Relaxed structures: Fd-3m ZnGa2O4(100) on I-42m Cu2ZnSiTe4(001)

1 cell of ZnGa2O4(100) on 1 of Cu2ZnSiTe4(001), with [01-1] along [100]; the film is strained by +1.1% and +1.1% in the plane and −1.4% along its normal. The learned potential PET-MAD placed the film on the substrate, for up to three pairs of terminations. DFT then relaxed up to 6 Å on each side of the interface, with the rest of the substrate held and the rest of the film rigid, and the same atoms of each slab alone.

The interface (8 Cu, 18 Ga, 36 O, 4 Si, 16 Te and 13 Zn atoms), relaxed in r2SCAN+rVV10:
95
Lattice="5.952 0 0 0 5.952 0 0 0 56" pbc="T T F"
Cu 2.96 0.035 7.181
Te 4.754 1.608 7.317
Te 1.218 4.357 7.317
Zn 2.974 2.969 8.819
Si 5.948 5.951 8.891
Te 1.46 1.437 10.419
Te 4.487 4.514 10.416
Cu 2.976 0 11.846
Cu 0 2.976 11.846
Te 4.416 1.536 13.271
Te 1.536 4.416 13.271
Zn 0 0 14.807
Si 2.976 2.976 14.807
Te 1.536 1.536 16.343
Te 4.416 4.416 16.343
Cu 2.976 0 17.768
Cu 0 2.976 17.768
Te 4.512 1.44 19.194
Te 1.44 4.512 19.194
Si 0 0 20.73
Zn 2.976 2.976 20.73
Te 1.44 1.44 22.266
Te 4.512 4.512 22.266
Cu 2.976 0 23.691
Cu 0 2.976 23.691
Te 4.432 1.517 25.091
Te 1.547 4.405 25.132
Si 2.999 2.926 26.656
Zn 5.879 5.893 26.657
Te 1.375 1.643 28.143
Te 4.285 4.475 28.187
Cu 0.585 3.841 28.992
O 4.431 1.205 29.73
Ga 2.91 0.289 29.974
O 1.543 4.998 30.134
Zn 5.44 1.667 31.189
O 3.018 0.082 31.97
Ga 1.496 4.611 31.975
O 5.898 3.298 32.123
O 3.002 3.389 32.058
O 5.867 5.951 32.199
Ga 4.378 4.644 32.27
Zn 2.987 1.741 33.089
O 1.341 4.637 34.018
Ga 0.033 0.173 34.142
Ga 0.034 3.152 34.144
O 1.359 1.666 34.208
O 4.638 1.673 34.216
O 4.635 4.633 34.159
Zn 2.945 4.635 35.172
O 0.019 0.325 36.109
O 0.029 3.002 36.11
Ga 1.511 1.663 36.187
Ga 4.487 1.662 36.187
O 2.995 0.324 36.266
O 3.005 3.001 36.267
Zn 0.023 4.64 37.214
Ga 2.999 0.175 38.24
O 1.66 1.667 38.162
O 4.337 1.658 38.162
Ga 3 3.151 38.241
O 1.66 4.643 38.318
O 4.336 4.634 38.317
Zn 0.022 1.662 39.266
O 3.005 0.026 40.215
O 2.995 3.301 40.214
Ga 1.511 4.638 40.291
Ga 4.487 4.639 40.292
O 0.029 0.025 40.371
O 0.019 3.3 40.371
Zn 2.999 1.664 41.318
Ga 0.024 0.175 42.346
Ga 0.023 3.151 42.345
O 1.361 4.634 42.266
O 4.636 4.643 42.267
O 1.36 1.658 42.421
O 4.636 1.667 42.422
Zn 2.999 4.562 43.361
O 0.005 0.337 44.318
O 0.019 2.993 44.322
O 3.031 0.32 44.357
Ga 1.525 1.675 44.389
Ga 4.486 1.69 44.391
O 3.009 2.97 44.531
Zn 5.85 4.628 45.401
Ga 3.026 0.041 46.23
O 1.702 1.534 46.338
O 1.6 4.689 46.431
O 4.345 1.566 46.461
O 4.244 4.592 46.516
Ga 3.005 3.091 46.658
Zn 0.061 1.117 47.365
Ga 1.332 4.58 48.357
O 2.379 3.188 48.454
O 0.414 0.013 48.821

The strained slab of Fd-3m ZnGa2O4(100) alone (18 Ga, 36 O and 9 Zn atoms), relaxed in r2SCAN+rVV10:
63
Lattice="5.952 0 0 0 5.952 0 0 0 33.6" pbc="T T F"
O 4.287 1.288 7.253
O 1.554 5.205 7.611
Ga 2.924 0.33 7.696
Zn 5.386 1.628 8.712
Ga 1.441 4.62 9.411
O 3.042 0.081 9.627
O 5.869 3.288 9.617
O 2.95 3.39 9.559
O 5.837 5.936 9.725
Ga 4.346 4.61 9.843
Zn 2.978 1.776 10.662
O 1.321 4.625 11.535
Ga 0.027 0.158 11.675
O 1.346 1.66 11.745
Ga 0.039 3.147 11.678
O 4.625 4.607 11.712
O 4.639 1.673 11.751
Zn 2.916 4.632 12.704
O 0.01 0.319 13.645
O 0.02 2.996 13.646
Ga 1.502 1.656 13.723
Ga 4.478 1.656 13.723
O 2.986 0.317 13.802
O 2.996 2.995 13.803
Zn 0.014 4.634 14.749
O 1.652 1.66 15.698
O 4.328 1.651 15.697
Ga 2.99 0.169 15.776
Ga 2.991 3.145 15.777
O 1.651 4.637 15.853
O 4.328 4.628 15.852
Zn 0.013 1.656 16.802
O 2.986 3.295 17.75
O 2.996 0.019 17.75
Ga 1.502 4.632 17.827
Ga 4.478 4.632 17.828
O 0.02 0.019 17.907
O 0.01 3.293 17.907
Zn 2.99 1.658 18.854
O 1.352 4.627 19.802
O 4.628 4.636 19.803
Ga 0.015 0.169 19.881
Ga 0.014 3.145 19.88
O 1.352 1.652 19.957
O 4.627 1.661 19.958
Zn 2.99 4.556 20.897
O 3.022 0.314 21.893
O 5.948 0.33 21.854
Ga 1.516 1.668 21.924
Ga 4.477 1.683 21.927
O 0.011 2.987 21.858
O 3 2.964 22.067
Zn 5.841 4.622 22.936
Ga 3.018 0.035 23.766
O 1.693 1.527 23.873
O 4.336 1.559 23.996
O 1.591 4.683 23.966
O 4.235 4.586 24.052
Ga 2.996 3.085 24.193
Zn 0.053 1.11 24.901
Ga 1.323 4.574 25.893
O 2.371 3.181 25.99
O 0.405 0.007 26.357

The interface (8 Cu, 18 Ga, 36 O, 4 Si, 16 Te and 13 Zn atoms), relaxed in r2SCAN+rVV10:
95
Lattice="5.952 0 0 0 5.952 0 0 0 56" pbc="T T F"
Cu 2.96 0.035 6.684
Te 4.754 1.608 6.821
Te 1.218 4.357 6.821
Zn 2.974 2.969 8.322
Si 5.948 5.951 8.395
Te 1.46 1.437 9.923
Te 4.487 4.514 9.919
Cu 2.976 0 11.35
Cu 0 2.976 11.35
Te 4.416 1.536 12.775
Te 1.536 4.416 12.775
Zn 0 0 14.311
Si 2.976 2.976 14.311
Te 1.536 1.536 15.847
Te 4.416 4.416 15.847
Cu 2.976 0 17.272
Cu 0 2.976 17.272
Te 4.512 1.44 18.698
Te 1.44 4.512 18.698
Si 0 0 20.234
Zn 2.976 2.976 20.234
Te 1.44 1.44 21.77
Te 4.512 4.512 21.77
Cu 2.976 0 23.195
Cu 0 2.976 23.195
Te 4.438 1.528 24.612
Te 1.522 4.416 24.618
Si 2.992 2.978 26.144
Zn 5.945 5.941 26.212
Te 1.648 1.48 27.686
Te 4.278 4.492 27.709
Cu 0.046 3.047 28.816
O 5.703 1.726 30.43
O 0.391 4.436 30.356
Ga 0.348 0.151 30.841
Zn 5.862 3.146 31.693
O 1.511 0.187 32.467
O 4.14 0.136 32.573
Ga 2.915 1.604 32.764
O 1.609 3.125 32.765
O 4.183 3.15 32.752
Ga 2.868 4.667 32.763
Zn 5.778 0.162 33.733
O 2.88 1.79 34.698
O 2.861 4.482 34.699
O 5.848 1.801 34.817
Ga 1.389 3.128 34.758
Ga 4.362 3.145 34.762
O 5.852 4.473 34.817
Zn 2.874 0.16 35.819
O 1.235 3.132 36.729
O 4.511 3.142 36.73
Ga 5.851 1.648 36.806
Ga 5.85 4.624 36.807
O 1.237 0.156 36.886
O 4.512 0.166 36.886
Zn 2.873 3.136 37.833
O 5.855 1.498 38.781
O 5.846 4.773 38.782
Ga 1.385 0.16 38.86
Ga 4.362 0.161 38.861
O 2.878 1.497 38.936
O 2.869 4.773 38.937
Zn 5.851 3.135 39.886
O 1.535 0.166 40.834
O 4.212 0.156 40.833
Ga 2.874 1.648 40.911
Ga 2.875 4.624 40.911
O 1.536 3.142 40.991
O 4.213 3.132 40.99
Zn 5.849 0.16 41.938
O 2.87 1.797 42.886
O 2.879 4.474 42.886
O 5.846 1.797 43.041
Ga 1.386 3.137 42.965
Ga 4.361 3.136 42.964
O 5.854 4.473 43.041
Zn 2.864 0.161 43.951
O 1.235 3.137 44.948
O 4.512 3.132 44.945
O 4.508 0.179 45.034
Ga 5.866 1.654 45.023
Ga 5.835 4.627 45.008
O 1.231 0.147 45.051
Zn 2.878 3.067 46.038
Ga 1.412 0.119 46.996
Ga 4.311 0.213 46.962
O 5.858 1.467 47.034
O 5.812 4.846 46.975
O 2.824 1.399 47.131
O 2.922 4.767 47.211
Zn 5.835 3.177 48.239
Ga 2.83 3.614 48.931
O 4.325 2.888 49.273
O 1.203 3.962 49.313

The strained slab of Fd-3m ZnGa2O4(100) alone (18 Ga, 36 O and 9 Zn atoms), relaxed in r2SCAN+rVV10:
63
Lattice="5.952 0 0 0 5.952 0 0 0 32" pbc="T T F"
O 0.751 1.82 6.591
O 5.576 4.668 6.627
Ga 0.381 0.196 6.967
Zn 5.894 3.145 7.636
O 1.529 0.106 8.682
O 4.113 0.212 8.756
Ga 2.826 1.62 8.885
O 4.186 3.123 8.854
O 1.607 3.173 8.912
Ga 2.932 4.673 8.924
Zn 5.778 0.152 9.839
O 2.858 1.801 10.833
O 5.853 1.793 10.938
Ga 4.371 3.115 10.857
Ga 1.388 3.151 10.871
O 2.897 4.474 10.85
O 5.846 4.472 10.943
Zn 2.876 0.167 11.924
O 1.235 3.129 12.842
O 4.511 3.139 12.843
Ga 5.851 1.645 12.919
Ga 5.85 4.621 12.92
O 1.237 0.153 12.999
O 4.512 0.163 12.999
Zn 2.873 3.133 13.946
O 5.855 1.495 14.894
O 5.846 4.77 14.895
Ga 1.385 0.157 14.973
Ga 4.362 0.158 14.974
O 2.878 1.494 15.049
O 2.869 4.77 15.05
Zn 5.851 3.132 15.999
O 1.535 0.163 16.947
O 4.211 0.153 16.947
Ga 2.874 1.645 17.024
Ga 2.875 4.621 17.024
O 1.536 3.139 17.104
O 4.213 3.129 17.104
Zn 5.849 0.157 18.051
O 2.87 1.794 18.999
O 2.879 4.471 18.999
Ga 1.386 3.134 19.078
Ga 4.361 3.133 19.077
O 5.845 1.794 19.155
O 5.854 4.471 19.154
Zn 2.864 0.158 20.064
O 4.508 0.176 21.147
Ga 5.866 1.651 21.136
O 1.235 3.134 21.061
O 4.512 3.13 21.058
Ga 5.835 4.624 21.121
O 1.231 0.144 21.164
Zn 2.878 3.064 22.152
Ga 1.412 0.116 23.109
Ga 4.311 0.21 23.075
O 5.858 1.464 23.148
O 5.812 4.843 23.088
O 2.824 1.396 23.244
O 2.922 4.764 23.325
Zn 5.835 3.175 24.352
Ga 2.829 3.611 25.044
O 4.325 2.885 25.386
O 1.203 3.96 25.427
